Relaxed structures: amorphous SiO2/HfO2 with an oxide layer of 75% Nb and 25% U

Each slab has the added oxide between SiO2 below and HfO2 above. Learned potentials melted, quenched and relaxed it. DFT then relaxed only its middle, for up to 12 steps.

A slab (Hf24Nb6O117Si24U2), relaxed in r2SCAN:
173
Lattice="10.5 0 0 0 10.5 0 0 0 30" pbc="T T F"
O 3.533 9.895 5.232
O 1.272 0.677 5.321
O 3.287 2.171 5.288
O 3.229 7.18 5.582
O 9.991 2.781 5.675
Si 2.821 0.724 5.835
O 2.45 4.68 5.799
O 9.232 0.253 6.024
O 5.011 3.895 5.976
Si 0.002 1.269 6.082
O 7.404 2.807 6.131
Si 3.462 3.5 6.195
Si 3.416 8.642 6.263
Si 2.376 6.126 6.493
Si 8.826 3.444 6.603
O 8.62 5.064 6.702
O 0.836 6.633 6.655
Si 6.089 3.212 6.979
O 1.993 8.897 7.059
O 7.237 9.408 7.15
O 4.726 8.61 7.196
Si 8.752 9.887 7.324
O 3.221 0.674 7.441
O 6.768 6.92 7.396
O 9.786 8.64 7.496
O 0.48 1.343 7.642
Si 0.744 7.982 7.585
O 5.498 1.942 7.801
O 3.233 3.182 7.794
Si 7.53 5.58 7.818
Si 6.188 8.374 7.814
O 6.457 4.384 8.03
O 3.021 6.167 8.008
O 9.069 2.975 8.145
Si 3.953 1.817 8.343
O 8.807 0.345 8.643
Si 9.789 1.639 8.702
O 8.445 5.985 9.094
O 1.045 7.539 9.108
O 6.079 8.602 9.384
Si 2.239 6.486 9.451
O 3.998 1.584 9.956
O 0.127 1.746 10.042
O 1.524 5.196 10.176
O 3.163 7.196 10.568
Si 8.352 6.154 10.685
Si 6.535 8.637 10.921
O 7.393 4.938 11.116
O 7.729 7.568 11.137
O 7.058 10.137 11.237
O 5.544 3.196 11.408
O 9.807 6.005 11.365
Si 4.317 2.136 11.478
Si 0.617 5.095 11.537
Si 10.259 2.019 11.558
O 8.674 1.761 11.682
O 4.858 5.73 11.675
O 5.246 8.291 11.804
O 0.127 3.549 11.878
Si 6.039 4.648 11.916
Si 4.11 7.139 11.879
O 2.993 2.916 11.994
Si 7.95 0.439 12.281
O 0.609 1.079 12.594
O 4.755 1.06 12.654
O 1.448 5.363 12.89
O 9.095 9.958 12.903
O 0.936 8.807 13.056
O 3.34 7.311 13.285
Si 0.141 10.197 13.41
O 6.436 4.751 13.48
O 7.166 0.969 13.595
U 1.944 3.315 13.775
Si 5.6 1.244 14.062
Nb 1.648 7.515 14.29
O 7.193 8.549 14.338
O 2.728 1.864 14.503
O 3.455 4.649 14.526
O 5.393 2.687 14.74
Nb 5.234 4.792 14.961
O 0.243 6.481 15.024
O 0.092 10.436 14.958
O 0.562 3.241 15.174
O 5.684 0.383 15.452
O 5.198 6.614 15.451
U 7.808 9.668 15.564
O 1.791 8.634 15.766
O 7.89 6.095 16.215
O 9.529 8.447 16.487
Nb 9.563 6.376 16.643
O 8.496 0.43 16.729
O 5.484 4.243 16.696
Hf 5.299 2.168 16.906
O 6.788 8.529 17.029
Hf 0.6 9.809 16.954
O 0.846 1.225 17.077
O 2.35 4.189 17.133
O 10.15 4.641 17.136
O 3.695 1.126 17.281
Nb 0.81 3.123 17.25
Nb 5.684 6.996 17.265
O 4.177 7.981 17.584
O 6.855 2.042 18.052
O 9.814 6.85 18.599
O 1.945 9.657 18.594
O 9.862 2.622 18.716
O 4.739 5.864 18.721
O 7.037 6.652 18.718
O 9.851 9.922 18.725
O 2.132 6.505 18.828
O 4.469 2.878 18.859
Hf 8.425 1.162 18.992
O 1.883 2.79 19.019
Hf 3.106 4.588 19.058
O 7.338 9.929 19.053
Hf 3.189 1.067 19.181
Nb 3.092 8.119 19.277
Hf 8.259 8.171 19.253
O 4.351 9.796 19.377
Hf 0.42 6.327 20.349
Hf 5.772 2.95 20.443
Hf 5.856 6.183 20.43
Hf 0.493 9.889 20.445
Hf 0.394 2.928 20.469
O 6.9 4.526 20.492
O 1.636 4.692 20.479
Hf 5.942 10.059 20.523
O 1.645 0.968 20.609
O 7.014 1.34 20.575
O 1.564 8.142 20.631
O 6.766 8.129 20.712
O 9.582 1.075 20.843
O 4.136 7.67 20.767
O 4.431 1.216 20.897
O 4.314 4.57 20.877
O 9.732 4.647 20.888
O 9.512 8.117 20.872
O 0.238 2.842 22.549
O 5.486 2.847 22.533
O 5.487 6.349 22.529
O 0.236 9.84 22.547
O 5.485 9.85 22.533
O 0.238 6.344 22.55
O 2.96 2.847 22.731
O 8.212 2.85 22.738
O 2.958 6.347 22.727
O 8.214 6.352 22.738
O 2.958 9.844 22.728
O 8.21 9.853 22.739
Hf 4.077 1.097 23.014
Hf 9.328 1.1 23.034
Hf 4.076 4.599 23.014
Hf 9.329 4.6 23.034
Hf 4.076 8.097 23.012
Hf 9.328 8.102 23.032
Hf 1.498 2.844 24.128
Hf 6.738 2.851 24.121
Hf 1.496 6.345 24.128
Hf 6.738 6.352 24.118
Hf 1.496 9.843 24.127
Hf 6.737 9.852 24.121
O 0.206 1.094 24.502
O 2.648 1.093 24.546
O 5.447 1.103 24.489
O 0.201 4.592 24.507
O 2.644 4.598 24.546
O 5.446 4.604 24.488
O 0.201 8.1 24.506
O 2.645 8.092 24.546
O 5.446 8.101 24.485
O 7.888 1.103 24.556
O 7.886 4.602 24.551
O 7.886 8.103 24.552

A slab (Hf24Nb6O117Si24U2), relaxed in r2SCAN:
173
Lattice="10.5 0 0 0 10.5 0 0 0 30" pbc="T T F"
O 6.418 1.572 5.311
O 6.151 4.342 5.337
O 4.098 6.416 5.312
O 1.29 6.825 5.356
O 8.534 3.008 5.484
O 9.166 7.465 5.456
O 7.341 9.453 5.618
O 0.769 2.7 5.883
Si 6.956 3.012 5.88
O 10.021 4.987 5.946
Si 5.498 5.743 5.944
O 6.619 6.899 5.888
O 4.811 10.078 5.876
Si 6.309 0.128 6.07
Si 10.364 6.546 6.086
Si 2.75 7.057 6.051
Si 7.791 7.989 6.171
O 2.642 0.963 6.341
Si 9.867 3.431 6.291
O 2.774 8.665 6.282
Si 3.431 10.082 6.705
Si 2.055 2.389 6.839
O 3.116 3.634 6.859
O 2.64 6.227 7.445
O 6.863 2.955 7.513
O 5.06 5.32 7.451
O 6.517 0.387 7.655
O 10.346 6.828 7.697
Si 3.524 4.917 7.804
O 8.091 8.083 7.778
O 9.66 3.035 7.866
O 3.594 10.123 8.311
O 1.585 2.335 8.397
Si 6.589 1.735 8.541
Si 9.029 7.041 8.617
O 8.13 5.674 8.791
Si 0.032 2.149 8.938
O 10.175 0.559 9.192
O 5.133 2.165 9.157
O 3.651 4.403 9.364
O 7.563 1.417 9.773
Si 3.09 9.654 9.751
O 6.113 6.953 9.887
O 9.507 7.945 9.897
O 1.537 9.242 9.856
Si 4.867 3.518 10.006
O 6.263 4.334 10.076
Si 7.099 5.695 10.087
O 3.954 8.36 10.157
O 6.318 9.559 10.232
O 10.306 2.894 10.373
Nb 10.289 9.594 10.547
Si 5.484 8.233 10.626
O 3.315 0.42 10.753
Si 7.214 0.246 10.864
O 8.611 10.156 11.371
O 7.864 5.9 11.512
O 4.65 3.045 11.559
O 0.55 0.72 11.715
Si 0.149 2.309 11.834
O 6.325 0.947 12.004
O 5.477 8.047 12.214
O 1.666 2.793 12.271
O 0.341 8.791 12.363
U 2.68 1.001 12.626
Si 5.661 2.28 12.615
O 9.482 2.586 12.916
Si 7.944 6.148 13.124
O 6.856 3.202 13.168
O 3.416 9.944 13.31
O 8.818 7.44 13.558
O 4.559 1.777 13.691
Si 5.331 7.441 13.691
Si 8.345 3.338 13.815
O 8.716 4.901 13.788
O 6.469 6.286 13.781
O 3.877 6.729 13.976
Nb 10.2 8.635 14.08
O 9.928 0.013 14.328
O 1.874 1.291 14.466
O 5.56 8.65 14.728
O 1.809 4.465 14.837
O 6.627 0.661 14.852
O 1.135 8.203 15.181
U 5.036 0.081 15.397
O 8.316 2.848 15.36
Nb 3.135 5.871 15.503
Nb 1.968 2.809 15.669
O 4.274 4.579 15.834
O 8.855 9.03 16.039
O 3.718 2.06 16.097
Nb 9.903 0.51 16.158
O 3.485 9.86 16.194
O 0.269 2.224 16.276
O 3.937 7.149 16.752
O 1.633 6.325 16.969
Nb 7.444 2.703 17.135
O 6.303 4.121 17.119
Hf 2.24 8.346 17.104
O 8.471 0.922 17.187
Si 7.796 8.72 17.236
O 0.702 10.091 17.201
O 7.101 7.252 17.34
O 6.428 9.684 17.316
O 5.895 1.629 17.403
O 2.297 3.62 17.412
Hf 4.443 3.276 17.567
Hf 1.09 4.985 18.468
Hf 5.546 6.881 18.524
O 3.973 8.86 18.648
O 8.779 8.954 18.634
O 4.274 5.093 18.702
O 9.679 5.122 18.664
O 4.006 1.607 18.904
O 7.87 2.981 18.956
O 1.48 8.446 18.979
Hf 5.434 10.452 19.019
O 10.232 1.438 19.179
Hf 0.175 10.04 19.244
O 6.724 5.768 19.676
O 6.187 8.46 19.721
O 1.909 3.535 19.944
O 1.736 6.095 19.901
O 7.067 0.365 20.077
Hf 8.493 5.201 20.228
Hf 8.657 1.716 20.327
O 1.76 0.025 20.424
Hf 2.995 8.748 20.403
Hf 2.826 1.849 20.476
Hf 3.338 5.098 20.504
Hf 7.954 8.736 20.511
O 4.106 6.997 20.879
O 9.086 7.038 20.876
O 9.432 10.213 20.929
O 4.277 10.337 20.873
O 4.223 3.31 21.031
O 9.317 3.473 21.034
O 2.973 1.671 22.591
O 8.223 1.671 22.594
O 2.973 5.173 22.592
O 8.223 5.172 22.594
O 2.974 8.671 22.591
O 8.224 8.669 22.593
O 0.251 1.668 22.794
O 5.503 1.67 22.789
O 0.251 5.168 22.792
O 5.503 5.17 22.788
O 0.252 8.669 22.791
O 5.502 8.671 22.788
Hf 4.39 3.421 23.075
Hf 9.639 3.418 23.08
Hf 4.389 6.92 23.074
Hf 9.639 6.918 23.079
Hf 4.391 10.421 23.076
Hf 9.641 10.417 23.078
Hf 1.727 1.668 24.179
Hf 6.976 1.669 24.179
Hf 1.727 5.167 24.179
Hf 6.976 5.169 24.179
Hf 1.728 8.667 24.178
Hf 6.975 8.669 24.178
O 3.022 3.42 24.547
O 3.023 6.92 24.55
O 3.024 10.42 24.548
O 0.582 3.418 24.607
O 5.831 3.421 24.602
O 8.272 3.421 24.552
O 0.583 6.918 24.604
O 5.831 6.921 24.6
O 8.273 6.92 24.553
O 0.582 10.417 24.604
O 5.831 10.421 24.601
O 8.273 10.419 24.551

A slab (Hf24Nb6O117Si24U2), relaxed in r2SCAN:
173
Lattice="10.5 0 0 0 10.5 0 0 0 30" pbc="T T F"
O 2.559 4.74 5.209
O 4.433 6.752 5.223
O 5.259 4.156 5.279
O 10.474 4.151 5.546
Si 4.066 5.213 5.657
O 2.59 8.597 5.656
O 5.133 9.379 5.719
O 5.955 1.586 5.764
O 10.284 9.016 5.934
O 7.864 3.404 5.957
Si 6.244 3.152 6.143
Si 4.122 8.143 6.062
Si 1.242 4.993 6.161
O 0.971 6.608 6.192
O 7.634 10.082 6.22
Si 6.064 0.06 6.377
Si 1.165 8.214 6.363
Si 9.262 3.897 6.621
Si 8.955 9.348 6.859
O 3.843 5.244 7.256
O 9.126 5.378 7.263
O 8.441 7.936 7.433
O 5.896 3.523 7.689
O 1.379 4.453 7.712
O 4.256 7.725 7.66
O 9.848 2.943 7.836
O 5.434 0.229 7.877
O 1.408 8.662 7.896
O 6.817 6.023 8.037
Si 8.358 6.497 8.113
O 9.446 10.3 8.073
Si 3.867 6.323 8.45
Si 0.545 3.571 8.81
Si 6.134 4.733 8.75
O 7.305 1.223 9.21
Si 5.684 0.978 9.267
O 2.552 6.751 9.296
Si 8.695 0.374 9.424
O 4.535 2.152 9.409
O 1.757 2.638 9.422
Si 2.001 8.301 9.361
O 4.866 5.51 9.453
O 8.984 6.548 9.602
O 3.199 9.277 9.806
O 7.051 4.058 9.873
O 10.266 4.271 10.026
O 9.702 1.357 10.246
Si 3.134 2.377 10.26
O 5.37 0.018 10.529
O 0.886 8.462 10.53
O 8.335 9.643 10.452
Si 9.578 5.545 10.737
Si 3.853 10.137 11.012
O 2.986 1.018 11.146
O 3.422 3.684 11.177
Si 7.307 4.003 11.468
O 0.232 6.206 11.618
Si 9.418 1.785 11.798
O 8.374 5.181 11.759
O 8.03 2.629 11.867
Si 0.469 7.763 11.931
Si 8.473 9.504 12.071
O 5.896 4.17 12.208
Si 4.292 4.264 12.401
O 4.048 9.315 12.374
O 9.568 8.38 12.45
O 9.038 0.418 12.637
O 0.171 2.296 12.629
O 3.901 5.828 12.691
O 7.039 9.221 12.793
O 1.655 7.746 13.045
O 4.947 1.036 13.686
O 3.889 3.457 13.719
O 1.21 10.215 13.664
Nb 5.494 9.719 13.78
Nb 3.185 7.064 13.9
U 0.412 1.074 14.5
O 4.53 8.175 14.517
Si 4.253 2.186 14.641
O 2.825 1.629 15.212
O 10.068 2.76 15.275
O 9.321 0.039 15.389
O 2.592 6.185 15.366
O 6.135 10.008 15.481
O 5.401 5.468 15.659
O 5.296 2.656 15.808
O 0.943 0.426 16.601
O 0.365 5.089 16.739
O 7.956 4.494 16.8
Nb 9.581 3.613 16.917
O 3.122 3.748 16.945
U 5.696 4.397 17.045
Nb 2.175 5.369 17.219
Hf 2.58 1.606 17.282
O 4.884 8.155 17.288
O 8.574 1.908 17.368
Hf 9.523 10.491 17.354
O 4.199 0.521 17.549
Hf 5.824 9.932 17.47
O 0.786 2.691 17.723
O 7.835 9.157 17.727
O 2.357 7.318 17.837
O 4.087 5.543 18.266
O 6.155 3.484 18.668
Nb 4.283 7.395 18.837
O 10.193 9.076 18.817
O 6.347 6.307 18.923
O 1.874 0.697 19.042
O 6.564 0.789 18.964
O 9.573 3.69 19.09
O 1.625 5.42 19.1
O 9.549 6.592 19.202
O 9.646 1.075 19.334
Hf 7.839 7.718 19.252
Hf 7.884 2.309 19.409
Hf 0.987 7.576 19.469
O 5.731 8.785 19.538
O 2.59 2.983 19.568
Nb 0.8 2.472 19.66
O 3.022 8.532 19.831
O 7.749 3.891 20.736
Hf 2.741 4.697 20.743
Hf 6.05 5.054 20.669
Hf 9.555 5.145 20.666
O 8.02 9.113 20.698
Hf 9.77 10.129 20.74
Hf 2.551 10.308 20.673
Hf 6.228 10.353 20.712
O 4.299 6.402 20.884
O 4.525 3.87 20.995
O 0.896 9.024 21.023
O 4.375 0.615 21.076
O 0.71 3.802 21.065
O 7.818 6.425 21.135
O 0.851 1.119 21.223
O 7.82 1.183 21.163
O 0.786 6.406 21.181
O 2.595 5.234 22.808
O 6.097 5.234 22.808
O 9.598 5.234 22.807
O 2.597 10.482 22.81
O 6.095 10.483 22.81
O 9.599 10.483 22.81
O 2.597 2.508 23.002
O 6.097 2.509 23.004
O 9.594 2.509 23.002
O 2.596 7.76 23
O 6.097 7.76 23.003
O 9.596 7.759 23.002
Hf 0.845 1.394 23.292
Hf 4.346 1.393 23.293
Hf 7.845 1.394 23.293
Hf 0.845 6.644 23.29
Hf 4.346 6.645 23.291
Hf 7.846 6.645 23.291
Hf 2.597 3.98 24.391
Hf 6.097 3.98 24.392
Hf 9.596 3.981 24.391
Hf 2.596 9.23 24.392
Hf 6.097 9.23 24.393
Hf 9.598 9.23 24.393
O 0.847 0.024 24.767
O 4.346 0.024 24.768
O 7.846 0.023 24.767
O 0.846 2.833 24.814
O 4.346 2.833 24.817
O 7.846 2.832 24.82
O 0.845 5.274 24.765
O 4.345 5.274 24.765
O 7.848 5.274 24.764
O 0.847 8.082 24.816
O 4.345 8.082 24.817
O 7.847 8.082 24.819

A slab (Hf24Nb6O117Si24U2), relaxed in r2SCAN:
173
Lattice="10.5 0 0 0 10.5 0 0 0 30" pbc="T T F"
O 8.712 0.802 5.311
O 0.924 1.578 5.426
O 3.571 0.845 5.478
O 3.072 6.178 5.467
O 9.361 3.34 5.553
O 2.744 3.464 5.567
O 6.132 10.405 5.709
O 8.337 8.736 5.753
Si 9.87 1.815 5.891
O 0.664 5.128 5.874
O 4.128 8.732 5.937
Si 2.43 1.911 5.995
O 8.807 6.131 5.963
Si 2.249 4.91 6.115
Si 7.721 10.218 6.055
Si 4.583 10.281 6.236
Si 9.651 4.77 6.297
Si 3.612 7.319 6.523
Si 8.448 7.494 6.793
O 4.711 6.505 7.401
O 9.931 1.533 7.494
O 7.008 7.413 7.487
O 2.352 7.602 7.533
O 2.51 1.845 7.622
O 2.392 4.998 7.74
O 7.852 10.403 7.667
O 4.439 0.126 7.839
O 9.295 4.494 7.869
O 9.434 7.773 8.071
O 7.606 2.42 8.163
Si 8.604 1.15 8.348
O 6.715 4.896 8.251
Si 6.062 6.389 8.262
Si 3.667 1.329 8.641
Si 7.96 3.932 8.622
Si 2.115 6.365 8.572
O 4.771 2.489 9.017
O 0.711 6.555 9.345
Si 9.856 7.401 9.579
O 8.983 0.706 9.842
O 5.949 6.957 9.775
O 3.134 6.219 9.857
O 3.177 1.194 10.204
O 8.309 3.912 10.195
O 8.773 6.475 10.364
O 10.009 8.791 10.426
O 7.447 9.129 10.472
Si 4.324 2.494 10.581
Si 6.181 8.19 10.817
O 4.878 9.144 10.806
Si 8.84 9.888 10.788
O 3.599 3.83 10.974
Si 8.482 5.132 11.248
Si 3.228 5.388 11.243
O 5.324 1.706 11.553
O 1.826 5.415 12.039
O 7.083 5.157 12.058
U 4.13 0.031 12.205
O 9.717 4.919 12.24
O 4.436 5.911 12.159
O 6.371 7.59 12.327
O 8.892 10.453 12.305
O 0.921 2.998 12.66
Si 5.936 6.078 12.74
Si 0.673 4.603 12.853
O 3.082 1.652 12.991
O 2.916 9.373 13.032
Si 1.649 1.955 13.693
O 5.344 10.25 13.736
Nb 8.777 0.657 14.098
O 1.106 0.495 14.18
O 5.87 5.708 14.309
O 0.705 5.124 14.407
O 9.695 2.229 14.48
O 7.142 1.056 14.666
O 1.507 7.869 14.788
O 1.829 2.908 15
Nb 2.204 9.597 15.226
O 8.999 9.69 15.2
O 8.363 4.367 15.497
O 3.654 6.248 15.576
Hf 5.447 0.165 15.726
Si 5.031 5.378 15.661
Nb 1.771 6.235 15.733
O 3.943 9.224 15.741
O 3.597 1.157 15.831
O 8.202 7.343 15.843
O 4.467 3.861 15.856
U 10.261 3.273 16.297
Si 8.278 8.864 16.427
Nb 3.06 2.789 16.58
Nb 8.181 5.661 16.713
O 6.705 9.334 16.729
O 1.363 9.668 16.811
O 1.921 4.533 16.909
O 10.116 5.438 16.943
O 6.067 5.639 16.889
O 6 1.728 17.047
O 9.014 2.236 17.099
O 1.154 1.982 17.165
O 1.51 7.093 17.329
O 9.22 9.032 17.666
O 8.035 4.626 18.381
O 3.169 2.602 18.478
Hf 0.55 8.974 18.615
O 7.386 7.239 18.69
O 4.869 0.118 18.762
Hf 0.882 5.675 18.815
O 7.319 0.178 18.906
O 10.151 0.405 18.918
Nb 6.134 1.729 18.86
O 0.092 3.698 18.884
O 10.021 7.119 18.91
O 4.883 7.193 18.876
O 5.464 3.658 19.004
Hf 6.187 8.906 19.047
Hf 6.224 5.552 19.14
Hf 1.047 1.8 19.267
O 2.01 10.39 19.356
O 1.863 7.682 19.718
O 2.613 5.178 19.794
O 7.685 2.263 20.024
Hf 8.952 3.866 20.24
Hf 8.785 0.263 20.322
Hf 3.777 3.591 20.276
Hf 3.557 7.054 20.348
Hf 3.614 0.281 20.371
Hf 8.721 7.273 20.366
O 7.465 8.935 20.604
O 5.011 1.832 20.711
O 7.614 5.484 20.659
O 4.64 8.948 20.744
O 10.045 9.029 20.713
O 10.11 2.013 20.835
O 2.435 2.057 20.759
O 4.901 5.412 20.817
O 10.257 5.466 20.765
O 3.743 3.702 22.446
O 8.997 3.72 22.445
O 9 7.22 22.444
O 3.742 0.215 22.455
O 8.995 0.209 22.453
O 3.748 7.191 22.451
O 6.267 0.212 22.649
O 1.02 3.713 22.647
O 6.272 3.711 22.633
O 1.027 7.214 22.644
O 6.273 7.208 22.635
O 1.021 0.211 22.66
Hf 5.151 1.963 22.935
Hf 10.408 1.963 22.938
Hf 5.152 5.458 22.929
Hf 10.408 5.466 22.931
Hf 5.159 8.957 22.933
Hf 10.408 8.961 22.942
Hf 2.492 0.209 24.043
Hf 7.739 0.213 24.034
Hf 2.492 3.709 24.034
Hf 7.736 3.715 24.026
Hf 2.491 7.205 24.036
Hf 7.741 7.211 24.026
O 3.782 1.962 24.411
O 9.028 1.97 24.399
O 3.781 5.449 24.405
O 9.028 5.47 24.396
O 3.783 8.953 24.399
O 9.031 8.962 24.409
O 1.341 1.964 24.468
O 6.589 1.968 24.458
O 1.338 5.464 24.463
O 6.587 5.462 24.455
O 1.343 8.956 24.473
O 6.592 8.959 24.457

A slab (Hf24Nb6O117Si24U2), relaxed in r2SCAN:
173
Lattice="10.5 0 0 0 10.5 0 0 0 30" pbc="T T F"
O 4.519 5.859 5.238
O 4.384 8.617 5.339
O 6.736 7.377 5.377
O 4.951 3.143 5.572
O 8.844 5.83 5.715
O 5.227 0.574 5.774
Si 5.155 7.275 5.761
O 8.979 3.137 5.914
O 2.621 10.382 6.026
O 0.638 4.596 6.171
Si 4.517 4.554 6.229
Si 4.161 9.939 6.246
Si 8.043 7.101 6.311
O 8.569 0.456 6.42
Si 9.541 4.578 6.43
O 9.036 8.365 6.373
O 1.422 2.11 6.481
Si 5.426 1.963 6.589
Si 8.461 1.982 6.936
O 3.075 4.313 6.922
Si 1.624 3.633 7.036
Si 1.598 0.597 7.062
O 6.899 2.22 7.155
Si 9.264 9.726 7.21
O 5.689 4.797 7.335
O 0.322 10.137 7.255
O 5.017 7.252 7.387
O 7.51 6.721 7.809
O 4.508 1.939 7.943
O 4.37 9.854 7.885
O 9.303 4.631 8.064
Si 6.006 6.187 8.108
O 9.339 2.092 8.317
O 2.257 0.732 8.54
O 1.1 3.578 8.589
Si 3.866 0.668 8.727
O 8.564 9.489 8.677
Si 10.008 3.449 8.949
O 5.658 5.995 9.639
Si 8.189 9.734 10.216
O 4.284 0.433 10.257
O 6.915 0.236 10.362
O 9.85 3.782 10.513
O 7.473 4.552 10.935
O 7.748 8.304 10.864
Si 6.033 5.269 11.016
O 9.443 10.368 11.019
Si 5.544 0.147 11.24
O 5.018 4.075 11.413
Si 8.839 4.206 11.715
O 1.155 9.26 11.842
O 0.714 1.527 11.958
O 5.549 9.17 11.964
Si 0.127 0.014 12.089
O 6.054 6.521 12.053
Si 6.694 8.012 12.071
O 5.412 1.317 12.345
O 1.478 4.175 12.498
O 2.013 6.692 12.626
O 8.827 2.902 12.679
O 9.108 5.512 12.69
Si 1.366 2.611 12.971
Si 1.521 8.176 12.996
O 2.877 2.096 13.147
U 4.712 3.055 13.226
O 7.542 0.378 13.309
Si 2.259 5.294 13.406
O 7.59 7.949 13.443
O 3.816 4.976 13.553
O 10.148 10.469 13.666
O 0.15 7.942 13.874
O 2.661 8.887 13.912
O 6.653 3.35 14.073
U 8.368 1.601 14.28
Nb 8.516 6.502 14.26
O 0.57 2.797 14.402
O 1.682 5.168 15.002
O 4.45 2.982 15.159
O 7.146 5.695 15.159
O 9.653 5.01 15.37
Nb 10.449 9.274 15.353
O 4.399 0.082 15.52
Si 0.473 4.051 15.479
O 9.123 7.558 15.819
Nb 3.051 9.147 15.761
O 1.38 10.381 15.801
O 8.978 2.419 15.863
O 9.004 10.334 15.944
Hf 6.156 3.864 16.016
O 3.7 7.42 15.972
O 6.627 1.748 16.209
O 1.362 8.109 16.342
O 0.687 3.58 16.984
Hf 2.294 6.435 17.097
Nb 5.208 0.491 17.156
Hf 9.027 5.982 17.238
O 4.512 4.517 17.264
O 7.505 4.372 17.416
Hf 8.287 1.042 17.483
O 6.815 9.968 17.493
O 0.403 6.192 17.649
O 4.034 9.473 17.697
O 4.433 1.941 18.034
O 2.354 4.95 18.632
O 8.537 7.329 18.693
O 6.844 1.749 18.793
O 2.903 7.493 18.77
O 9.385 2.242 18.881
Nb 3.929 3.746 18.877
O 9.009 10.226 18.854
O 9.322 4.844 19.022
O 2.276 2.507 19.134
Hf 0.614 3.719 19.066
O 5.586 7.582 19.058
Hf 7.675 3.694 19.392
Si 4.104 8.715 19.359
Hf 7.34 8.929 19.354
O 5.721 4.159 19.526
O 5.438 9.89 19.759
O 3.007 9.902 19.931
Nb 9.397 0.901 20.499
Hf 2.238 1.041 20.54
Hf 5.966 1.157 20.55
O 3.859 5.149 20.543
Hf 5.692 6.142 20.523
Hf 9.354 6.415 20.474
Hf 2.213 6.45 20.457
O 0.66 5.14 20.557
O 7.566 5.257 20.713
O 0.413 10.463 20.708
O 4.133 2.112 20.876
O 0.403 2.437 20.892
O 0.507 7.611 20.923
O 4.039 7.762 20.929
O 7.671 10.421 20.861
O 7.639 2.446 21.039
O 7.585 7.735 20.988
O 2.309 1.261 22.618
O 5.801 1.259 22.619
O 9.296 1.259 22.62
O 2.306 6.517 22.593
O 5.799 6.513 22.597
O 9.297 6.514 22.594
O 2.306 3.788 22.803
O 5.801 3.786 22.814
O 9.302 3.785 22.809
O 2.308 9.044 22.791
O 5.811 9.042 22.794
O 9.306 9.043 22.792
Hf 0.554 2.673 23.101
Hf 4.053 2.67 23.105
Hf 7.551 2.672 23.107
Hf 0.556 7.928 23.072
Hf 4.058 7.925 23.073
Hf 7.556 7.924 23.076
Hf 2.309 0.004 24.196
Hf 5.808 0.004 24.198
Hf 9.306 0.003 24.197
Hf 2.305 5.266 24.182
Hf 5.801 5.266 24.189
Hf 9.303 5.266 24.184
O 0.553 6.558 24.543
O 0.555 1.299 24.571
O 4.055 1.298 24.58
O 7.551 1.3 24.581
O 0.555 4.118 24.618
O 4.05 4.115 24.626
O 7.553 4.118 24.624
O 4.051 6.557 24.551
O 7.551 6.558 24.552
O 0.558 9.355 24.61
O 4.059 9.354 24.61
O 7.56 9.355 24.615
